Relaxed structures from a DFT study of Zr(NEtMe)4 adsorbed on TiN(111), with a full layer of O in the places of the next N, and H on one O in three

They can include metastable forms and reference structures, such as a clean host or a free molecule. Learned potentials proposed many of the starting structures, and made any amorphous part.

A slab (C12H39N67O42Ti84Zr), relaxed in r2SCAN+rVV10 with the first 84 atoms held:
245
Lattice="13.6884 0 0 -6.8442 11.8545 0 0 0 34" pbc="T T F"
O 4.563 0 5
O 1.629 0.565 5
O 12.385 1.129 5
O 9.452 1.694 5
O 6.518 2.258 5
O 3.585 2.822 5
O 0.652 3.387 5
O -2.281 3.951 5
O 8.474 4.516 5
O 5.541 5.08 5
O 2.607 5.645 5
O -0.326 6.21 5
O -3.259 6.774 5
O 7.496 7.338 5
O 4.563 7.903 5
O 1.63 8.467 5
O -1.304 9.032 5
O -4.237 9.597 5
O 6.518 10.161 5
O 3.585 10.726 5
O 0.652 11.29 5
Ti 9.126 0 5.95
Ti 6.192 0.565 5.95
Ti 3.259 1.129 5.95
Ti 0.326 1.694 5.95
Ti 11.081 2.258 5.95
Ti 8.148 2.822 5.95
Ti 5.215 3.387 5.95
Ti 2.281 3.951 5.95
Ti -0.652 4.516 5.95
Ti 10.103 5.08 5.95
Ti 7.17 5.645 5.95
Ti 4.237 6.21 5.95
Ti 1.304 6.774 5.95
Ti -1.63 7.338 5.95
Ti -4.563 7.903 5.95
Ti 6.192 8.467 5.95
Ti 3.259 9.032 5.95
Ti 0.326 9.597 5.95
Ti -2.607 10.161 5.95
Ti -5.541 10.726 5.95
Ti 5.215 11.29 5.95
N 0 0 7.17
N 10.755 0.565 7.17
N 7.822 1.129 7.17
N 4.889 1.694 7.17
N 1.956 2.258 7.17
N -0.978 2.822 7.17
N 9.777 3.387 7.17
N 6.844 3.951 7.17
N 3.911 4.516 7.17
N 0.978 5.08 7.17
N -1.956 5.645 7.17
N 8.8 6.21 7.17
N 5.867 6.774 7.17
N 2.933 7.338 7.17
N 0 7.903 7.17
N -2.933 8.467 7.17
N 7.822 9.032 7.17
N 4.889 9.597 7.17
N 1.956 10.161 7.17
N -0.978 10.726 7.17
N -3.911 11.29 7.17
Ti 4.563 0 8.389
Ti 1.629 0.565 8.389
Ti 12.385 1.129 8.389
Ti 9.452 1.694 8.389
Ti 6.518 2.258 8.389
Ti 3.585 2.822 8.389
Ti 0.652 3.387 8.389
Ti -2.281 3.951 8.389
Ti 8.474 4.516 8.389
Ti 5.541 5.08 8.389
Ti 2.607 5.645 8.389
Ti -0.326 6.21 8.389
Ti -3.259 6.774 8.389
Ti 7.496 7.338 8.389
Ti 4.563 7.903 8.389
Ti 1.63 8.467 8.389
Ti -1.304 9.032 8.389
Ti -4.237 9.597 8.389
Ti 6.518 10.161 8.389
Ti 3.585 10.726 8.389
Ti 0.652 11.29 8.389
N 9.126 0.004 9.613
N 6.2 0.566 9.613
N 3.26 1.125 9.612
N 0.323 1.696 9.613
N 11.088 2.256 9.616
N 8.152 2.821 9.613
N 5.217 3.385 9.611
N 2.288 3.952 9.613
N -0.65 4.512 9.615
N 10.102 5.081 9.615
N 7.175 5.643 9.611
N 4.238 6.204 9.613
N 1.303 6.775 9.61
N -1.624 7.337 9.611
N -4.56 7.897 9.613
N 6.192 8.468 9.612
N 3.266 9.033 9.614
N 0.328 9.595 9.609
N -2.608 10.162 9.613
N -5.535 10.726 9.613
N 5.216 11.286 9.612
Ti 10.759 0.558 10.843
Ti 7.83 1.132 10.849
Ti 4.893 1.688 10.837
Ti 1.955 2.258 10.836
Ti 9.786 3.385 10.839
Ti 6.849 3.949 10.838
Ti 3.923 4.509 10.842
Ti 0.988 5.076 10.832
Ti -1.957 5.642 10.833
Ti 8.796 6.206 10.847
Ti 5.875 6.767 10.835
Ti 2.942 7.333 10.828
Ti -2.931 8.462 10.832
Ti 7.828 9.029 10.831
Ti 1.963 10.167 10.83
Ti -0.973 10.731 10.829
Ti -6.838 11.853 10.833
Ti -0.974 2.824 10.857
Ti 0.006 7.905 10.853
Ti 4.891 9.595 10.856
Ti -3.906 11.286 10.854
N 1.641 0.554 12.067
N 12.39 1.139 12.072
N 9.441 1.686 12.071
N 6.533 2.245 12.066
N 3.587 2.838 12.065
N 0.643 3.382 12.07
N -2.268 3.941 12.072
N 8.483 4.523 12.072
N 5.529 5.076 12.066
N 2.609 5.646 12.072
N -0.321 6.217 12.06
N -3.251 6.773 12.074
N 7.518 7.322 12.065
N 4.568 7.911 12.063
N 1.63 8.461 12.053
N -1.3 9.024 12.054
N -4.23 9.606 12.068
N 6.51 10.155 12.064
N 3.599 10.714 12.07
N 0.656 11.29 12.067
N -2.29 11.848 12.065
Ti 6.125 0.528 13.239
Ti 3.275 1.21 13.241
Ti 0.391 1.638 13.249
Ti 5.279 3.335 13.238
Ti 2.202 3.93 13.249
Ti -0.632 4.597 13.249
Ti 10.176 5.032 13.246
Ti 7.095 5.614 13.249
Ti 4.248 6.291 13.243
Ti -4.535 7.979 13.245
Ti 6.264 8.404 13.229
Ti 3.179 9.01 13.24
Ti -2.536 10.111 13.243
Ti -5.62 10.693 13.246
Ti 5.232 11.37 13.249
Ti 2.337 11.795 13.245
Ti 11.002 2.228 13.254
Ti 8.166 2.895 13.255
Ti 1.308 6.768 13.293
Ti -1.633 7.334 13.296
Ti 0.328 9.612 13.252
O 10.756 0.556 14.285
O 4.887 1.69 14.255
O 1.962 2.259 14.274
O 9.787 3.39 14.274
O 6.847 3.941 14.284
O 0.99 5.087 14.28
O -1.948 5.65 14.281
O 5.869 6.772 14.271
O 2.938 7.34 14.275
O 0.012 7.912 14.282
O -2.923 8.463 14.277
O 7.83 9.026 14.27
O 1.94 10.156 14.313
O -0.962 10.721 14.3
O -6.837 11.849 14.279
O 7.827 1.113 14.386
O -0.973 2.82 14.384
O 3.916 4.514 14.38
O 8.804 6.205 14.383
O 4.914 9.576 14.358
O -3.909 11.289 14.382
H -0.967 2.821 15.346
H 3.921 4.512 15.341
H 8.799 6.201 15.344
H 5.017 9.511 15.311
H -3.969 11.3 15.341
H 7.84 1.046 15.352
H 0.193 8.683 15.872
H 2.984 9.912 16.249
H 6.107 2.016 16.296
H 2.165 7.182 16.313
H 5.448 0.406 16.404
H 8.102 3.121 16.504
H -2.011 8.324 16.466
H 4.293 11.033 16.536
H -1.65 10.034 16.569
H 9.479 2.026 16.66
H -0.234 6.705 16.876
N 0.023 8.787 16.892
C 5.95 1.181 16.985
C -1.427 9.064 17.019
C 3.697 10.25 17.021
C 8.756 2.622 17.223
C 1.82 7.139 17.348
H 4.341 9.386 17.264
C 0.341 7.445 17.446
N 7.2 0.687 17.542
H 2.014 6.134 17.727
H 5.275 1.529 17.779
H 9.308 3.399 17.758
Zr 1.006 10.632 17.845
H 2.422 7.837 17.94
H -1.704 9.056 18.075
H 12.327 0.184 18.2
C 7.972 1.752 18.196
N 2.993 10.736 18.189
H -0.009 7.425 18.481
H 11.038 1.315 18.614
H 7.28 2.375 18.783
H 8.662 1.298 18.917
C 11.605 0.454 18.972
H -2.026 11.46 19.134
C 3.829 11.143 19.297
H 4.433 10.286 19.64
N 0.366 10.223 19.75
H 1.942 8.808 19.783
H 5.874 0.824 19.851
H 12.164 0.75 19.861
H 3.172 11.418 20.128
C -1.552 11.782 20.064
C 1.135 9.179 20.417
C -0.68 10.691 20.643
H 0.501 8.325 20.694
H 4.503 0.188 20.771
H -1.311 9.832 20.927
H 1.595 9.558 21.341
H -0.224 11.043 21.583

A slab (C12H39N67O42Ti84Zr), relaxed in r2SCAN+rVV10 with the first 84 atoms held:
245
Lattice="13.6884 0 0 -6.8442 11.8545 0 0 0 34" pbc="T T F"
O 4.563 0 5
O 1.629 0.565 5
O 12.385 1.129 5
O 9.452 1.694 5
O 6.518 2.258 5
O 3.585 2.822 5
O 0.652 3.387 5
O -2.281 3.951 5
O 8.474 4.516 5
O 5.541 5.08 5
O 2.607 5.645 5
O -0.326 6.21 5
O -3.259 6.774 5
O 7.496 7.338 5
O 4.563 7.903 5
O 1.63 8.467 5
O -1.304 9.032 5
O -4.237 9.597 5
O 6.518 10.161 5
O 3.585 10.726 5
O 0.652 11.29 5
Ti 9.126 0 5.95
Ti 6.192 0.565 5.95
Ti 3.259 1.129 5.95
Ti 0.326 1.694 5.95
Ti 11.081 2.258 5.95
Ti 8.148 2.822 5.95
Ti 5.215 3.387 5.95
Ti 2.281 3.951 5.95
Ti -0.652 4.516 5.95
Ti 10.103 5.08 5.95
Ti 7.17 5.645 5.95
Ti 4.237 6.21 5.95
Ti 1.304 6.774 5.95
Ti -1.63 7.338 5.95
Ti -4.563 7.903 5.95
Ti 6.192 8.467 5.95
Ti 3.259 9.032 5.95
Ti 0.326 9.597 5.95
Ti -2.607 10.161 5.95
Ti -5.541 10.726 5.95
Ti 5.215 11.29 5.95
N 0 0 7.17
N 10.755 0.565 7.17
N 7.822 1.129 7.17
N 4.889 1.694 7.17
N 1.956 2.258 7.17
N -0.978 2.822 7.17
N 9.777 3.387 7.17
N 6.844 3.951 7.17
N 3.911 4.516 7.17
N 0.978 5.08 7.17
N -1.956 5.645 7.17
N 8.8 6.21 7.17
N 5.867 6.774 7.17
N 2.933 7.338 7.17
N 0 7.903 7.17
N -2.933 8.467 7.17
N 7.822 9.032 7.17
N 4.889 9.597 7.17
N 1.956 10.161 7.17
N -0.978 10.726 7.17
N -3.911 11.29 7.17
Ti 4.563 0 8.389
Ti 1.629 0.565 8.389
Ti 12.385 1.129 8.389
Ti 9.452 1.694 8.389
Ti 6.518 2.258 8.389
Ti 3.585 2.822 8.389
Ti 0.652 3.387 8.389
Ti -2.281 3.951 8.389
Ti 8.474 4.516 8.389
Ti 5.541 5.08 8.389
Ti 2.607 5.645 8.389
Ti -0.326 6.21 8.389
Ti -3.259 6.774 8.389
Ti 7.496 7.338 8.389
Ti 4.563 7.903 8.389
Ti 1.63 8.467 8.389
Ti -1.304 9.032 8.389
Ti -4.237 9.597 8.389
Ti 6.518 10.161 8.389
Ti 3.585 10.726 8.389
Ti 0.652 11.29 8.389
N 9.126 0.001 9.61
N 6.198 0.563 9.61
N 3.261 1.125 9.613
N 0.327 1.695 9.614
N 11.087 2.259 9.615
N 8.149 2.821 9.61
N 5.214 3.389 9.614
N 2.288 3.952 9.613
N -0.65 4.511 9.612
N 10.104 5.084 9.612
N 7.178 5.646 9.613
N 4.238 6.205 9.613
N 1.302 6.775 9.612
N -1.623 7.337 9.614
N -4.559 7.902 9.611
N 6.195 8.464 9.61
N 3.267 9.032 9.613
N 0.329 9.594 9.615
N -2.611 10.163 9.613
N -5.538 10.725 9.611
N 5.217 11.285 9.614
Ti 10.765 0.559 10.829
Ti 4.891 1.69 10.834
Ti 1.963 2.258 10.838
Ti 9.782 3.395 10.83
Ti 6.849 3.958 10.832
Ti 0.981 5.077 10.834
Ti -1.951 5.64 10.84
Ti 8.807 6.212 10.847
Ti 5.87 6.768 10.841
Ti 2.935 7.338 10.837
Ti -2.925 8.466 10.836
Ti 7.825 9.032 10.838
Ti 4.905 9.586 10.841
Ti 1.97 10.153 10.827
Ti -0.983 10.721 10.828
Ti -3.914 11.289 10.845
Ti -6.838 11.853 10.84
Ti 7.826 1.13 10.851
Ti -0.974 2.819 10.856
Ti 3.918 4.512 10.856
Ti 0.006 7.905 10.855
N 4.572 0.001 12.074
N 1.649 0.552 12.07
N 12.392 1.14 12.068
N 9.452 1.682 12.053
N 6.524 2.251 12.055
N 3.591 2.832 12.069
N 0.641 3.38 12.068
N -2.269 3.943 12.069
N 8.478 4.513 12.07
N 5.534 5.076 12.068
N 2.621 5.635 12.068
N -0.319 6.22 12.07
N -3.268 6.765 12.065
N 7.509 7.328 12.062
N 4.567 7.918 12.066
N 1.621 8.462 12.067
N -1.29 9.022 12.066
N -4.228 9.609 12.066
N 6.508 10.158 12.066
N 3.584 10.728 12.071
N 0.659 11.295 12.058
Ti 3.288 1.206 13.247
Ti 0.396 1.634 13.246
Ti 11.005 2.235 13.238
Ti 5.277 3.335 13.233
Ti 2.201 3.921 13.245
Ti 10.157 5.025 13.247
Ti 7.111 5.619 13.236
Ti 4.262 6.293 13.245
Ti 1.371 6.72 13.248
Ti -1.706 7.312 13.246
Ti -4.544 7.971 13.235
Ti 6.255 8.415 13.237
Ti 3.182 9.008 13.244
Ti 0.344 9.675 13.243
Ti -2.536 10.113 13.241
Ti 5.229 11.368 13.24
Ti 6.186 0.561 13.303
Ti 8.159 2.825 13.261
Ti -0.635 4.596 13.252
Ti -5.617 10.694 13.251
Ti 2.287 11.852 13.32
O 7.832 1.12 14.244
O 10.758 0.559 14.275
O 4.906 1.692 14.293
O 1.968 2.256 14.277
O 9.772 3.381 14.285
O 6.859 3.95 14.317
O 0.986 5.078 14.278
O -1.955 5.638 14.282
O 5.876 6.765 14.281
O 2.941 7.338 14.275
O -2.925 8.47 14.268
O 7.831 9.022 14.281
O 1.969 10.162 14.271
O -0.973 10.727 14.274
O -6.841 11.851 14.276
O -0.967 2.817 14.381
O 3.907 4.519 14.378
O 8.807 6.211 14.393
O 0.004 7.899 14.382
O 4.894 9.594 14.38
O -3.906 11.285 14.382
H -0.927 2.798 15.342
H 3.821 4.539 15.334
H 0.01 7.895 15.344
H 4.875 9.614 15.341
H -3.902 11.294 15.344
H 8.806 6.257 15.369
H 6.976 3.87 15.988
H 7.04 7.658 16.114
H -4.24 8.356 16.213
H 6.616 1.631 16.291
H 11.031 1.79 16.3
H 8.286 2.103 16.44
H -2.487 6.608 16.448
H 9.84 3.836 16.495
H 4.895 3.055 16.689
C 7.323 2.144 16.949
H -2.222 4.282 16.922
N 6.919 3.585 17.003
C 7.223 7.333 17.141
H 5.167 4.752 17.173
C -4.101 7.847 17.172
H -1.985 8.143 17.154
C 10.971 2.203 17.309
C 5.483 3.719 17.334
C 10.612 3.686 17.277
N 8.577 6.801 17.316
C -2.688 7.313 17.259
H 6.463 6.561 17.353
H 10.209 1.632 17.845
H 11.926 2.037 17.813
H 7.03 8.171 17.823
H -4.274 8.603 17.954
H 7.673 0.404 18.114
Zr 8.309 4.995 18.209
H -2.504 6.817 18.216
C 7.397 1.445 18.289
H 5.291 3.458 18.375
N 10.124 4.212 18.55
H 6.44 1.442 18.816
H 8.161 1.877 18.942
H -1.684 4.675 19.368
C 11.071 4.159 19.635
H 8.038 8.151 19.709
H 11.333 3.128 19.903
H 7.034 3.408 19.93
N 7.65 5.423 20.09
H -4.167 7.389 20.284
H 10.651 4.643 20.518
C 8.511 7.688 20.573
C 7.032 4.236 20.651
H 5.981 4.406 20.928
C 7.714 6.496 21.061
H 6.696 6.814 21.338
H 8.589 8.439 21.36
H 7.565 3.878 21.543
H 8.167 6.107 21.988

A slab (C12H39N67O42Ti84Zr), relaxed in r2SCAN+rVV10 with the first 84 atoms held:
245
Lattice="13.6884 0 0 -6.8442 11.8545 0 0 0 34" pbc="T T F"
O 4.563 0 5
O 1.629 0.565 5
O 12.385 1.129 5
O 9.452 1.694 5
O 6.518 2.258 5
O 3.585 2.822 5
O 0.652 3.387 5
O -2.281 3.951 5
O 8.474 4.516 5
O 5.541 5.08 5
O 2.607 5.645 5
O -0.326 6.21 5
O -3.259 6.774 5
O 7.496 7.338 5
O 4.563 7.903 5
O 1.63 8.467 5
O -1.304 9.032 5
O -4.237 9.597 5
O 6.518 10.161 5
O 3.585 10.726 5
O 0.652 11.29 5
Ti 9.126 0 5.95
Ti 6.192 0.565 5.95
Ti 3.259 1.129 5.95
Ti 0.326 1.694 5.95
Ti 11.081 2.258 5.95
Ti 8.148 2.822 5.95
Ti 5.215 3.387 5.95
Ti 2.281 3.951 5.95
Ti -0.652 4.516 5.95
Ti 10.103 5.08 5.95
Ti 7.17 5.645 5.95
Ti 4.237 6.21 5.95
Ti 1.304 6.774 5.95
Ti -1.63 7.338 5.95
Ti -4.563 7.903 5.95
Ti 6.192 8.467 5.95
Ti 3.259 9.032 5.95
Ti 0.326 9.597 5.95
Ti -2.607 10.161 5.95
Ti -5.541 10.726 5.95
Ti 5.215 11.29 5.95
N 0 0 7.17
N 10.755 0.565 7.17
N 7.822 1.129 7.17
N 4.889 1.694 7.17
N 1.956 2.258 7.17
N -0.978 2.822 7.17
N 9.777 3.387 7.17
N 6.844 3.951 7.17
N 3.911 4.516 7.17
N 0.978 5.08 7.17
N -1.956 5.645 7.17
N 8.8 6.21 7.17
N 5.867 6.774 7.17
N 2.933 7.338 7.17
N 0 7.903 7.17
N -2.933 8.467 7.17
N 7.822 9.032 7.17
N 4.889 9.597 7.17
N 1.956 10.161 7.17
N -0.978 10.726 7.17
N -3.911 11.29 7.17
Ti 4.563 0 8.389
Ti 1.629 0.565 8.389
Ti 12.385 1.129 8.389
Ti 9.452 1.694 8.389
Ti 6.518 2.258 8.389
Ti 3.585 2.822 8.389
Ti 0.652 3.387 8.389
Ti -2.281 3.951 8.389
Ti 8.474 4.516 8.389
Ti 5.541 5.08 8.389
Ti 2.607 5.645 8.389
Ti -0.326 6.21 8.389
Ti -3.259 6.774 8.389
Ti 7.496 7.338 8.389
Ti 4.563 7.903 8.389
Ti 1.63 8.467 8.389
Ti -1.304 9.032 8.389
Ti -4.237 9.597 8.389
Ti 6.518 10.161 8.389
Ti 3.585 10.726 8.389
Ti 0.652 11.29 8.389
N 9.125 0.002 9.613
N 6.2 0.565 9.612
N 3.261 1.125 9.612
N 0.324 1.695 9.613
N 11.088 2.257 9.613
N 8.15 2.818 9.612
N 5.213 3.388 9.612
N 2.288 3.951 9.613
N -0.65 4.511 9.612
N 10.102 5.081 9.612
N 7.177 5.645 9.612
N 4.239 6.205 9.611
N 1.303 6.775 9.612
N -1.622 7.339 9.613
N -4.561 7.899 9.612
N 6.191 8.47 9.613
N 3.266 9.033 9.613
N 0.329 9.592 9.612
N -2.609 10.162 9.612
N -5.534 10.726 9.613
N 5.217 11.286 9.614
Ti 10.76 0.562 10.836
Ti 4.894 1.69 10.832
Ti 1.959 2.256 10.834
Ti 9.783 3.382 10.834
Ti 6.848 3.949 10.833
Ti 3.916 4.516 10.85
Ti 0.983 5.077 10.833
Ti -1.951 5.643 10.833
Ti 5.871 6.771 10.833
Ti 2.939 7.337 10.835
Ti 0.006 7.901 10.85
Ti -2.927 8.464 10.832
Ti 7.827 9.032 10.835
Ti 1.962 10.158 10.835
Ti -0.973 10.723 10.832
Ti -6.837 11.851 10.837
Ti 7.827 1.128 10.852
Ti -0.973 2.821 10.852
Ti 8.805 6.208 10.85
Ti 4.893 9.596 10.851
Ti -3.906 11.289 10.852
N 1.642 0.553 12.069
N 12.391 1.138 12.07
N 9.443 1.687 12.069
N 6.531 2.248 12.066
N 3.59 2.831 12.066
N 0.643 3.382 12.067
N -2.268 3.94 12.068
N 8.479 4.524 12.067
N 5.532 5.075 12.066
N 2.62 5.634 12.067
N -0.32 6.219 12.068
N -3.266 6.768 12.064
N 7.509 7.328 12.065
N 4.569 7.914 12.067
N 1.622 8.462 12.067
N -1.29 9.021 12.065
N -4.232 9.607 12.067
N 6.514 10.158 12.07
N 3.599 10.715 12.07
N 0.659 11.299 12.067
N -2.289 11.849 12.063
Ti 6.119 0.535 13.243
Ti 3.274 1.198 13.248
Ti 0.391 1.64 13.248
Ti 5.279 3.333 13.244
Ti 10.169 5.027 13.244
Ti 4.255 6.287 13.249
Ti 1.369 6.721 13.248
Ti -4.543 7.979 13.247
Ti 6.256 8.414 13.243
Ti -2.549 10.11 13.243
Ti 11.005 2.23 13.254
Ti 8.166 2.899 13.254
Ti 2.205 3.925 13.25
Ti -0.634 4.594 13.25
Ti 7.094 5.617 13.251
Ti -1.704 7.31 13.251
Ti 3.185 9.004 13.253
Ti 0.344 9.673 13.25
Ti -5.607 10.701 13.264
Ti 5.234 11.367 13.253
Ti 2.346 11.801 13.252
O 10.762 0.561 14.272
O 4.893 1.694 14.261
O 1.96 2.259 14.264
O 9.784 3.386 14.269
O 6.848 3.947 14.27
O 0.985 5.078 14.269
O -1.951 5.644 14.271
O 5.875 6.772 14.269
O 2.941 7.335 14.27
O -2.928 8.463 14.267
O 7.828 9.028 14.263
O 1.96 10.157 14.271
O -0.974 10.716 14.265
O -6.836 11.853 14.276
O 7.821 1.124 14.382
O -0.973 2.82 14.383
O 3.916 4.512 14.382
O 8.804 6.203 14.361
O 0.007 7.899 14.379
O 4.896 9.591 14.386
O -3.889 11.283 14.396
H 7.789 1.111 15.346
H -0.975 2.821 15.345
H 3.917 4.519 15.344
H 8.832 6.199 15.326
H 0.004 7.894 15.343
H 4.894 9.579 15.349
H -3.798 11.269 15.364
H 3.44 1.605 16.323
H 7.422 7.763 16.298
H 5.692 1.473 16.529
H -1.905 9.324 16.512
H 6.958 10.289 16.452
H -0.771 11.606 16.499
H 1.907 0.872 16.77
H -3.889 7.003 16.793
H -1.468 7.649 16.833
C 5.964 0.619 17.152
C 2.888 1.156 17.158
H 8.573 5.756 17.202
C 7.846 7.792 17.313
C -1.459 8.665 17.266
C 8.951 6.757 17.441
H -0.41 8.984 17.387
C 7.251 10.113 17.497
H 6.926 0.829 17.633
N 8.307 9.126 17.616
N 3.575 0.012 17.727
H 2.736 1.948 17.91
H -6.108 11.09 17.89
H 7.018 7.521 17.992
H 6.358 9.832 18.078
C 4.907 0.358 18.224
H 9.348 6.708 18.458
N -2.213 8.701 18.503
Zr -3.788 10.025 18.546
H 4.835 1.24 18.88
H -1.575 11.391 18.864
H -1.667 6.761 19.076
H 0.401 8.176 19.364
C -1.737 7.774 19.508
C -0.388 8.154 20.117
H 2.708 1.014 20.205
H 8.681 8.172 20.208
H -2.482 7.722 20.31
N -4.386 10.168 20.524
H -0.448 9.142 20.579
H -0.093 7.433 20.883
H 4.165 0.427 21.016
C -5.039 8.951 20.978
C 3.097 0.615 21.145
H 7.59 9.119 21.223
C -4.471 11.197 21.536
H -5.53 11.425 21.752
H 2.98 1.378 21.916
H -4.553 8.542 21.877
H -4.052 10.818 22.483

A slab (C12H39N67O42Ti84Zr), relaxed in r2SCAN+rVV10 with the first 84 atoms held:
245
Lattice="13.6884 0 0 -6.8442 11.8545 0 0 0 34" pbc="T T F"
O 4.563 0 5
O 1.629 0.565 5
O 12.385 1.129 5
O 9.452 1.694 5
O 6.518 2.258 5
O 3.585 2.822 5
O 0.652 3.387 5
O -2.281 3.951 5
O 8.474 4.516 5
O 5.541 5.08 5
O 2.607 5.645 5
O -0.326 6.21 5
O -3.259 6.774 5
O 7.496 7.338 5
O 4.563 7.903 5
O 1.63 8.467 5
O -1.304 9.032 5
O -4.237 9.597 5
O 6.518 10.161 5
O 3.585 10.726 5
O 0.652 11.29 5
Ti 9.126 0 5.95
Ti 6.192 0.565 5.95
Ti 3.259 1.129 5.95
Ti 0.326 1.694 5.95
Ti 11.081 2.258 5.95
Ti 8.148 2.822 5.95
Ti 5.215 3.387 5.95
Ti 2.281 3.951 5.95
Ti -0.652 4.516 5.95
Ti 10.103 5.08 5.95
Ti 7.17 5.645 5.95
Ti 4.237 6.21 5.95
Ti 1.304 6.774 5.95
Ti -1.63 7.338 5.95
Ti -4.563 7.903 5.95
Ti 6.192 8.467 5.95
Ti 3.259 9.032 5.95
Ti 0.326 9.597 5.95
Ti -2.607 10.161 5.95
Ti -5.541 10.726 5.95
Ti 5.215 11.29 5.95
N 0 0 7.17
N 10.755 0.565 7.17
N 7.822 1.129 7.17
N 4.889 1.694 7.17
N 1.956 2.258 7.17
N -0.978 2.822 7.17
N 9.777 3.387 7.17
N 6.844 3.951 7.17
N 3.911 4.516 7.17
N 0.978 5.08 7.17
N -1.956 5.645 7.17
N 8.8 6.21 7.17
N 5.867 6.774 7.17
N 2.933 7.338 7.17
N 0 7.903 7.17
N -2.933 8.467 7.17
N 7.822 9.032 7.17
N 4.889 9.597 7.17
N 1.956 10.161 7.17
N -0.978 10.726 7.17
N -3.911 11.29 7.17
Ti 4.563 0 8.389
Ti 1.629 0.565 8.389
Ti 12.385 1.129 8.389
Ti 9.452 1.694 8.389
Ti 6.518 2.258 8.389
Ti 3.585 2.822 8.389
Ti 0.652 3.387 8.389
Ti -2.281 3.951 8.389
Ti 8.474 4.516 8.389
Ti 5.541 5.08 8.389
Ti 2.607 5.645 8.389
Ti -0.326 6.21 8.389
Ti -3.259 6.774 8.389
Ti 7.496 7.338 8.389
Ti 4.563 7.903 8.389
Ti 1.63 8.467 8.389
Ti -1.304 9.032 8.389
Ti -4.237 9.597 8.389
Ti 6.518 10.161 8.389
Ti 3.585 10.726 8.389
Ti 0.652 11.29 8.389
N 6.202 0.567 9.614
N 3.261 1.125 9.614
N 0.321 1.696 9.614
N 11.085 2.257 9.615
N 8.151 2.822 9.614
N 5.216 3.387 9.612
N 2.286 3.95 9.609
N -0.647 4.515 9.615
N 10.108 5.079 9.615
N 7.173 5.646 9.615
N 4.239 6.206 9.612
N 1.304 6.774 9.613
N -1.625 7.338 9.612
N 9.128 7.895 9.612
N 6.195 8.469 9.609
N 3.264 9.03 9.614
N 0.326 9.594 9.609
N -2.608 10.162 9.613
N -5.535 10.726 9.615
N 5.216 11.287 9.611
N 2.282 11.852 9.615
Ti 0.005 0.001 10.831
Ti 10.76 0.57 10.834
Ti 7.839 1.128 10.845
Ti 4.899 1.687 10.83
Ti 1.948 2.252 10.832
Ti -0.975 2.832 10.848
Ti 9.783 3.384 10.847
Ti 6.854 3.944 10.833
Ti 0.99 5.075 10.84
Ti -1.956 5.64 10.834
Ti 8.801 6.199 10.845
Ti 5.869 6.777 10.836
Ti 2.938 7.333 10.817
Ti -2.932 8.461 10.832
Ti 7.837 9.023 10.83
Ti 1.956 10.155 10.835
Ti -0.973 10.732 10.834
Ti 3.916 4.52 10.854
Ti 0.01 7.902 10.854
Ti 4.89 9.59 10.854
Ti -3.906 11.29 10.857
N 1.642 0.553 12.067
N 12.389 1.124 12.076
N 9.438 1.683 12.074
N 6.522 2.254 12.075
N 3.593 2.827 12.052
N 0.648 3.383 12.071
N -2.26 3.938 12.076
N 8.48 4.533 12.074
N 5.537 5.074 12.055
N 2.61 5.651 12.058
N -0.321 6.215 12.056
N -3.256 6.773 12.074
N 7.504 7.334 12.07
N 4.563 7.894 12.057
N 1.638 8.465 12.059
N -1.292 9.024 12.054
N -4.231 9.606 12.067
N 6.512 10.156 12.054
N 3.595 10.72 12.055
N 0.654 11.292 12.071
N -2.29 11.851 12.067
Ti 6.117 0.536 13.245
Ti 3.279 1.211 13.245
Ti 0.389 1.639 13.239
Ti 11.002 2.221 13.248
Ti 8.164 2.908 13.248
Ti 2.255 3.945 13.245
Ti 10.181 5.028 13.245
Ti 7.09 5.63 13.248
Ti 4.254 6.214 13.237
Ti 1.306 6.755 13.237
Ti -4.545 7.98 13.244
Ti 3.248 9.031 13.232
Ti -2.543 10.107 13.237
Ti -5.619 10.695 13.245
Ti 2.337 11.786 13.246
Ti 5.232 3.372 13.286
Ti -0.613 4.591 13.254
Ti -1.649 7.338 13.285
Ti 6.218 8.452 13.262
Ti 0.332 9.622 13.271
Ti 5.218 11.3 13.298
O 10.762 0.548 14.283
O 4.896 1.695 14.28
O 1.962 2.259 14.269
O 9.785 3.385 14.277
O 6.839 3.953 14.283
O 3.91 4.502 14.257
O 1.019 5.091 14.32
O -1.938 5.649 14.28
O 5.862 6.786 14.295
O 0.004 7.91 14.265
O -2.925 8.462 14.279
O 7.824 9.022 14.277
O 4.902 9.585 14.251
O 1.952 10.138 14.287
O -0.967 10.72 14.276
O -6.842 11.85 14.279
O 7.828 1.127 14.382
O -0.973 2.816 14.388
O 8.808 6.205 14.383
O -3.906 11.286 14.379
O 2.945 7.343 14.575
H 7.824 1.141 15.342
H -1.007 2.777 15.348
H 8.832 6.196 15.343
H -3.904 11.274 15.34
H 4.553 8.89 15.627
H 3.56 4.64 15.71
H 0.417 7.825 15.716
H 1.538 3.174 16.241
H 5.322 6.056 16.331
H -1.473 9.28 16.3
H 2.721 10.005 16.314
H 6.512 10.417 16.396
H 0.16 5.529 16.463
H -1.232 6.578 16.461
H 6.248 7.932 16.54
H 5.626 4.366 16.577
Zr 2.818 7.027 16.618
N 4.341 8.722 16.64
N 3.582 4.912 16.748
N 0.625 7.572 16.737
H 4.187 10.842 16.72
C 5.021 5.2 16.948
C -0.271 6.408 16.949
C 3.595 9.96 16.972
H 3.871 2.897 17.158
C 5.708 8.584 17.23
H 0.859 9.584 17.213
C 1.767 3.257 17.305
C -1.233 9.147 17.357
C 6.469 9.893 17.353
C 3.204 3.694 17.507
C 0.226 8.757 17.539
H 1.634 2.267 17.746
H 7.495 9.668 17.651
H 1.05 3.926 17.783
H -1.913 8.406 17.779
H -1.413 10.096 17.866
H 5.223 5.394 18.001
H -0.419 6.228 18.014
H 3.289 9.994 18.014
H 6.037 10.556 18.106
H 5.644 8.073 18.191
H 1.653 5.722 18.422
H 3.428 3.868 18.563
H 0.458 8.556 18.589
N 3.037 7.302 18.68
C 2.122 6.313 19.219
H 4.177 8.916 19.332
H 1.301 6.772 19.79
C 3.609 8.089 19.754
H 2.615 5.578 19.867
H 5.339 6.835 20.134
H 2.799 8.542 20.35
C 4.53 7.31 20.693
H 3.998 6.533 21.243
H 4.974 7.985 21.427
